Relaxed structures from a DFT study of interstitial O near the interface of amorphous Al2O3 on amorphous InGaZnO4

They can include metastable forms and reference structures, such as a clean host or a free molecule. Learned potentials proposed many of the starting structures, and made any amorphous part.

A periodic cell (Al104Ga40In40O317Zn40, charge -1, net moment 1 μB), relaxed in HSE06:
541
Lattice="11 11 0 -11 11 0 0 0 25.6374" pbc="T T T"
O -3.447 9.437 0.218
O 7.569 9.458 0.204
O 0.24 20.882 0.237
Ga -2.688 3.735 0.292
O 0.231 9.889 0.253
Ga -2.742 14.77 0.376
In 2.582 3.95 0.5
In 2.561 14.93 0.495
Zn 6.887 11.203 0.642
Zn 3.512 11.53 0.648
O -5.316 7.177 0.675
O 5.702 7.232 0.664
Zn -4.12 11.197 0.652
Zn -7.492 11.519 0.679
In 3.575 7.535 1.044
In -1.616 20.042 1.037
O -2.008 5.312 1.063
In -0.045 6.118 1.125
In -7.452 7.489 1.112
O 1.381 7.696 1.09
In -1.62 9.049 1.056
Ga -5.319 16.345 1.072
Ga 5.673 16.29 1.074
In -0.07 17.102 1.116
O 1.349 18.682 1.145
O -5.163 14.185 1.179
O 5.82 14.203 1.176
O -2.033 16.325 1.153
O 3.831 5.413 1.278
O 3.82 16.37 1.306
O -1.918 2.676 1.612
Zn -0.006 2.864 1.6
O -7.681 9.781 1.599
O 3.317 9.803 1.582
O -7.954 13.195 1.64
O 3.036 13.182 1.633
O -1.951 13.668 1.646
Zn -0.037 13.868 1.644
O 0.382 0.934 1.71
O 0.363 11.934 1.749
Zn -9.56 9.626 1.823
Zn 1.442 9.615 1.829
O 0.924 4.456 2.173
O 0.911 15.469 2.172
O -5.209 11.259 2.327
O 5.802 11.266 2.324
O -1.353 7.508 2.519
O -2.207 10.522 2.515
O 8.801 10.541 2.485
O -1.341 18.536 2.532
Ga -5.191 13.076 2.575
Ga 5.808 13.085 2.566
O -4.614 5.552 2.86
Zn -2.558 5.769 2.91
O -4.631 16.563 2.865
Zn -2.55 16.822 2.993
O -6.706 7.684 3.099
O 4.285 7.704 3.064
Ga -0.644 11.26 3.11
Ga 10.365 11.277 3.076
Ga -8.149 13.013 3.44
Ga 2.841 13.005 3.434
Zn -2.144 2.845 3.522
O 0.404 9.695 3.499
In -6.725 9.867 3.469
In 4.268 9.872 3.459
O 0.416 20.722 3.501
Zn -2.162 13.839 3.553
O 1.069 6.701 3.69
O 1.091 17.712 3.74
O -3.848 13.019 3.837
O 7.165 13.036 3.809
O 4.6 13.65 3.876
O -6.395 13.653 3.887
Ga -0.235 18.969 3.946
Ga 1.357 4.861 3.957
Ga -0.262 7.945 3.952
Zn -5.992 15.657 3.985
Zn 5.006 15.658 3.98
Ga 1.361 15.868 3.958
In 7.385 10.891 4.129
O -8.084 11.342 4.133
O 2.901 11.335 4.139
In -3.612 10.887 4.171
O -1.703 4.545 4.258
Zn 2.884 7.105 4.257
In -4.975 7.318 4.297
In 6.009 7.322 4.279
O 1.627 13.999 4.342
O -1.688 15.524 4.295
Zn 2.903 18.105 4.325
O 1.646 2.998 4.369
O -4.972 9.375 4.422
O 6.024 9.377 4.408
O -0.882 1.445 4.476
O -0.897 12.429 4.506
O 3.218 5.17 4.555
O 3.222 16.161 4.565
O -3.109 6.91 5.044
Zn -9.382 10.177 5.034
Zn 1.604 10.154 5.039
O -3.103 17.892 4.993
O -8.011 8.838 5.145
O 2.97 8.812 5.13
O 8.75 10.073 5.513
Ga -5.29 13.39 5.515
Ga 5.712 13.396 5.5
O -4.82 15.192 5.535
O 6.185 15.196 5.524
O -2.248 10.069 5.551
Zn 0.133 2.962 5.679
O -0.374 8.098 5.742
Zn 0.12 13.958 5.663
O -0.366 19.116 5.74
O 0.864 4.913 5.878
O 6.574 11.864 5.932
O 0.867 15.907 5.89
In -2.749 5.009 5.959
O -4.414 11.872 5.976
In -2.754 16.005 5.971
O -5.951 6.842 6.13
O 5.06 6.832 6.119
In 2.797 4.037 6.367
In 2.791 15.033 6.373
In -1.218 11.535 6.533
In 9.776 11.543 6.491
In -2.337 8.23 6.607
O -6.86 13.32 6.589
O 4.146 13.326 6.573
In -2.335 19.232 6.573
Zn 0.291 6.54 6.727
O 0.825 10.725 6.731
O -10.162 10.755 6.726
Zn 0.296 17.55 6.713
In 3.88 8.295 6.932
O -1.272 2.609 7.024
In -7.1 8.325 6.952
O -1.263 13.602 7.047
Zn -8.257 11.944 7.126
Zn 2.76 11.937 7.091
O 1.496 2.552 7.198
O 1.496 13.522 7.165
O -6.826 10.411 7.327
O 4.161 10.394 7.282
Zn -5.36 5.412 7.395
O -1.593 6.307 7.379
Zn -5.364 16.402 7.393
O -1.6 17.312 7.36
O 1.74 7.692 7.62
O 1.755 18.717 7.604
In -4.613 10.841 7.723
In 6.388 10.824 7.671
O -3.562 4.454 7.795
O -3.939 8.83 7.841
O 7.066 8.816 7.808
O -3.562 15.442 7.801
Ga 0.828 9.305 7.932
Ga 0.833 20.323 7.917
O 3.989 4.499 7.998
O 3.998 15.503 7.987
O -2.546 11.43 8.205
O 8.452 11.432 8.157
In -2.898 13.572 8.528
In 8.104 13.575 8.509
Ga 4.43 13.733 8.542
O 6.099 12.906 8.633
Ga -6.584 13.73 8.562
O -0.859 20.072 8.624
O -0.854 9.058 8.664
O -4.909 12.915 8.675
In 0.27 3.047 8.829
In 0.266 14.033 8.798
Zn -2.43 5.53 9.023
O 4.214 8.338 9.021
Zn -2.428 16.53 9.013
O -6.782 8.354 9.051
O -7.663 12.189 9.121
O 3.352 12.182 9.092
Ga -7.101 10.246 9.223
Ga 3.902 10.232 9.175
O -5.079 6.131 9.286
O 5.923 6.121 9.275
O 1.995 9.777 9.346
O -9.016 9.79 9.354
O -0.023 1.119 9.548
O -0.025 12.107 9.537
O -1.536 3.813 9.631
Zn 2.271 7.596 9.585
O -1.53 14.818 9.625
Zn 2.272 18.627 9.572
In 6.309 8.148 9.652
In -4.688 8.155 9.675
O -5.298 10.431 9.839
O 5.709 10.41 9.772
O 1.681 3.926 10.042
In 9.375 10.959 10.003
O 1.715 14.908 9.969
In -1.622 10.972 10.064
Zn -9.325 11.535 10.15
Zn 1.684 11.529 10.104
Ga -1.003 18.93 10.129
O -2.655 7.074 10.238
Ga -0.996 7.928 10.175
O -2.655 18.071 10.215
O 0.499 17.945 10.345
Ga 4.725 5.304 10.386
O 0.505 6.947 10.425
O -6.471 14.447 10.379
O 4.544 14.453 10.356
Ga 4.716 16.311 10.387
Zn 6.143 12.27 10.544
Zn -4.862 12.321 10.599
O 8.095 12.541 10.58
O -2.901 12.56 10.617
O 3.241 6.436 10.767
O 3.228 17.456 10.772
Ga 2.883 3.054 11.215
Ga 2.892 14.026 11.164
O -1.246 9.389 11.346
O -1.238 20.394 11.291
In 1.248 16.364 11.546
In 1.212 5.35 11.645
In -1.784 2.875 11.732
O -8.812 12.446 11.721
O 2.216 12.414 11.681
In -1.761 13.914 11.725
O 5.902 8.507 11.907
O -7.575 9.409 11.857
O 3.391 9.356 11.864
O 5.472 5.944 12.032
O -5.552 5.96 12.039
Zn -3.441 6.297 11.982
Ga 4.247 7.529 11.982
Ga -6.759 7.554 11.994
O -5.076 8.5 11.95
Zn -3.436 17.29 11.983
O 5.241 12.254 12.218
O 0.023 14.72 12.196
O -0.036 3.715 12.287
O -5.717 12.284 12.304
O -2.887 4.535 12.378
Zn -5.959 10.381 12.404
Zn 4.986 10.36 12.4
O -2.896 15.523 12.392
O 2.879 4.29 12.542
O 2.871 15.266 12.484
O -0.835 12.103 12.734
O -0.869 1.118 12.765
Ga 0.996 12.253 13.03
Ga 0.948 1.305 13.064
Ga -1.19 19.949 13.097
O -2.685 7.763 13.236
Ga -1.188 8.943 13.154
O -2.704 18.795 13.166
Ga 2.305 9.086 13.349
Ga -8.682 9.164 13.341
Zn 4.333 15.942 13.446
O 0.582 19.325 13.37
Zn 4.384 4.959 13.479
O 3.302 7.319 13.518
O 0.557 8.276 13.451
O 3.298 18.402 13.533
O 0.696 16.662 13.579
O 0.588 5.637 13.671
Ga 6.688 8.466 13.738
Ga 5.923 13.073 13.68
Ga -4.301 8.443 13.772
Ga -5.05 13.109 13.777
O -3.19 13.211 13.837
O 7.772 13.211 13.755
O 1.555 10.741 13.906
O -9.445 10.796 13.924
Al -3.239 4.074 14.042
O -4.698 10.209 14.045
O 6.258 10.23 14.021
O 5.869 14.883 14.026
Al 0.185 15.033 13.977
Al 0.073 4.018 14.089
O -5.081 14.906 14.115
Al -3.16 15.089 14.094
O 1.077 13.529 14.288
O 1.02 2.549 14.358
O -1.503 9.949 14.642
O 9.492 9.984 14.56
Al 0.678 18.024 14.604
Al 0.665 6.994 14.697
In -1.617 12.099 14.732
O -1.431 14.901 14.711
O -1.566 3.834 14.834
In 9.288 12.096 14.77
O -3.519 5.591 15.018
O 3.132 9.216 15.097
O -7.884 9.274 15.123
O -3.464 16.574 15.085
O -5.258 7.59 15.199
O 5.739 7.675 15.158
Al 3.729 7.496 15.331
O 5.299 12.455 15.344
O 4.197 5.684 15.413
Al -7.353 7.553 15.369
O -5.695 12.443 15.443
O 4.112 16.725 15.374
O -0.811 18.323 15.463
O -0.787 7.256 15.648
Al 1.982 10.432 15.648
Al -4.756 10.947 15.643
Al 6.175 10.937 15.635
O 2.022 6.767 15.746
Al -9.056 10.471 15.664
O 1.975 17.813 15.747
Al -5.173 5.629 15.775
O 3.042 3.392 15.886
O 3.098 14.43 15.851
Al -5.09 16.507 15.9
Al -2.354 6.494 16.047
Al 1.455 13.534 16.05
O 0.736 15.288 15.983
Al -1.167 20.012 16.013
Al 1.368 2.522 16.125
O 0.651 4.283 16.107
Al 2.475 5.052 16.116
Al -1.175 8.985 16.135
Al 2.448 16.078 16.1
Al -2.324 17.528 16.093
O 7.801 11.343 16.194
O -3.138 11.354 16.214
O 2.28 12.001 16.292
O -0.505 1.891 16.423
O -2.836 8.226 16.393
O 8.208 8.294 16.362
O 0.498 9.658 16.353
O -8.762 12.006 16.38
O -0.431 12.916 16.416
Al 4.595 13.739 16.414
O 0.471 20.686 16.361
Al -6.522 13.659 16.535
Al -1.039 14.783 16.546
Al -1.202 3.582 16.661
O -5.429 9.699 16.668
O 5.741 15.068 16.75
O 5.53 9.768 16.767
Al -4.536 8.131 16.916
Al 6.509 8.219 16.876
O -2.686 14.058 16.869
O -5.348 14.989 16.886
O -2.088 5.154 17.193
O 8.051 13.822 17.226
O -1.655 16.377 17.208
O -4.38 6.316 17.34
O 3.957 7.674 17.3
O -7.034 7.752 17.337
O -4.359 17.442 17.292
Al -2.803 12.425 17.53
Al -3.74 4.336 17.605
O 2.751 10.156 17.678
Al 4.222 9.31 17.845
O -8.274 10.161 17.809
Al 7.863 12.164 17.756
O 2.489 5.225 17.883
O 4.305 12.92 17.93
Al -3.968 14.674 17.898
O 2.413 16.254 17.873
Al -6.718 9.429 17.971
O 1.577 13.582 18.04
O 1.459 2.589 18.089
Al 1.008 9.576 18.052
Al 2.651 12.045 18.131
O -6.876 12.95 18.122
Al 0.959 20.584 18.081
Al 2.726 6.893 18.333
Al -8.485 12.028 18.268
Al 2.716 17.922 18.341
O -4.194 12.993 18.414
O -0.589 14.565 18.447
O -0.735 3.534 18.496
O -0.86 9.104 18.471
O -5.473 10.77 18.501
O 1.283 18.911 18.51
O -0.848 20.133 18.544
Al 1.115 4.319 18.648
O 1.344 7.947 18.571
O 6.467 11.528 18.647
Al -0.057 12.814 18.582
Al -0.182 1.822 18.703
O -4.436 8.369 18.712
O 6.679 8.478 18.689
O -1.635 11.848 18.681
O -10.244 11.213 18.793
O 0.88 11.191 18.786
O 9.263 11.859 18.76
Al 1.166 15.283 18.756
O 0.077 5.759 18.91
Al -3.833 17.72 19.04
Al -1.575 16.065 19.094
Al -1.583 5.057 19.205
Al -3.87 6.702 19.155
O -3.557 15.721 19.232
O -3.578 4.741 19.326
O -2.121 6.845 19.318
Al -0.355 7.449 19.263
Al -5.627 12.595 19.338
O -2.09 17.84 19.289
Al -0.377 18.504 19.271
O 0.187 16.744 19.363
Al 5.107 12.49 19.477
O 4.534 9.348 19.637
Al -1.59 10.319 19.575
Al 9.489 10.353 19.652
O -6.632 9.155 19.834
Al 6.381 9.945 19.777
O 3.461 6.74 19.941
Al -4.793 9.728 19.883
O 3.335 11.871 19.879
O 3.399 17.632 19.95
O -8.151 11.802 20.113
O 5.967 6.374 20.339
O 1.863 4.252 20.351
O -5.104 6.336 20.4
O -3.114 10.128 20.376
O 0.41 12.873 20.384
O 1.913 15.06 20.4
O 0.362 1.95 20.467
O 7.991 10.157 20.485
O 5.95 13.796 20.47
O -5.085 13.879 20.605
Al 4.858 7.759 20.719
Al -9.956 11.236 20.685
Al 0.921 11.169 20.663
O -5.437 11.408 20.698
Al -6.284 7.638 20.821
O 2.029 9.747 20.838
Al 6.1 15.593 20.829
O -1.405 15.658 20.847
O -1.278 4.719 20.935
O -9.061 9.613 20.885
Al -7.434 10.398 20.93
Al 3.732 10.453 20.935
O 5.562 11.343 20.886
Al -4.847 15.66 20.879
O 0.055 7.497 20.991
O -0.638 10.372 21.027
O -0.083 18.667 21.014
Al 2.928 5.49 21.062
O 10.432 10.478 21.078
Al 2.853 16.395 21.065
Al -0.154 16.89 21.436
Al 1.294 2.987 21.469
O -4.841 8.724 21.486
O 6.194 8.782 21.451
Al 1.182 13.896 21.527
O 4.346 4.645 21.723
O 4.317 15.563 21.697
Al 0.018 5.784 21.785
Al 1.628 8.171 21.757
Al 6.579 12.649 21.814
Al 1.539 19.105 21.797
Al -4.429 12.691 21.858
O 3.608 8.239 21.989
O 1.588 17.188 22.002
O 1.781 6.306 22.131
O -7.508 8.034 22.098
Al -3.432 9.615 22.071
Al 7.596 9.615 22.112
O 8.235 13.341 22.248
O -3.839 4.826 22.323
O -2.748 13.315 22.316
Al -2.144 4.181 22.386
Al -2.04 15.159 22.401
O -3.792 15.83 22.361
O -9.98 11.459 22.526
O 0.95 11.471 22.475
O -8.324 13.479 22.544
O 0.414 3.983 22.613
O 2.6 13.463 22.59
O 0.073 14.643 22.629
O -7.146 10.884 22.699
O 3.827 10.934 22.743
Al -0.438 10.251 22.832
Al -0.385 21.248 22.83
O -1.981 9.083 22.948
O -4.116 11.064 22.909
Al 4.095 14.333 22.942
Al -6.867 14.382 22.941
O 9.055 9.08 22.971
O 6.991 11.106 22.997
O -1.215 16.931 22.955
O -1.24 5.945 23.073
O 5.565 13.354 23.129
O -5.425 13.377 23.176
O 0.728 8.878 23.258
Al -8.521 11.849 23.291
Al 2.408 11.818 23.296
O 0.723 19.831 23.306
Al 4.15 7.934 23.616
Al -4.419 5.732 23.733
O -5.972 6.404 23.689
O 5.085 6.5 23.662
Al -1.741 7.468 23.739
Al -6.896 7.842 23.697
Al -5.697 10.775 23.714
Al 5.334 10.855 23.7
Al -4.383 16.756 23.743
Al -1.684 18.445 23.691
Al 8.679 12.694 23.852
Al -2.284 12.767 23.938
O -1.693 3.526 24.192
O -3.429 7.151 24.191
O 5.359 9.153 24.227
O -1.023 11.521 24.187
O 9.989 11.523 24.165
O -3.376 18.16 24.193
Al 0.101 3.898 24.307
O -5.684 9.085 24.257
O -1.755 14.558 24.336
Al 0.052 14.86 24.334
O 2.817 8.068 24.738
O -6.943 14.471 24.713
O 4.055 14.461 24.705
O 2.793 19 24.818
O -8.865 11.496 24.946
O 2.091 11.478 24.949
Al 1.022 8.403 24.991
Al -5.321 13.582 25.046
Al 5.701 13.626 25.029
Al 1.008 19.368 25.026
O -4.299 4.592 25.124
O 0.995 5.101 25.207
O -0.751 7.662 25.203
Al -4.472 8.187 25.192
Al 6.553 8.21 25.151
O -5.856 11.754 25.204
O 5.171 11.798 25.216
O -3.54 12.886 25.2
O 7.489 12.941 25.171
O -4.306 15.649 25.169
O 0.985 16.074 25.175
O -0.744 18.612 25.208
O 0.568 2.541 25.318
O 0.548 13.53 25.373
Al 0.422 0.714 25.468
Al 0.4 11.712 25.517
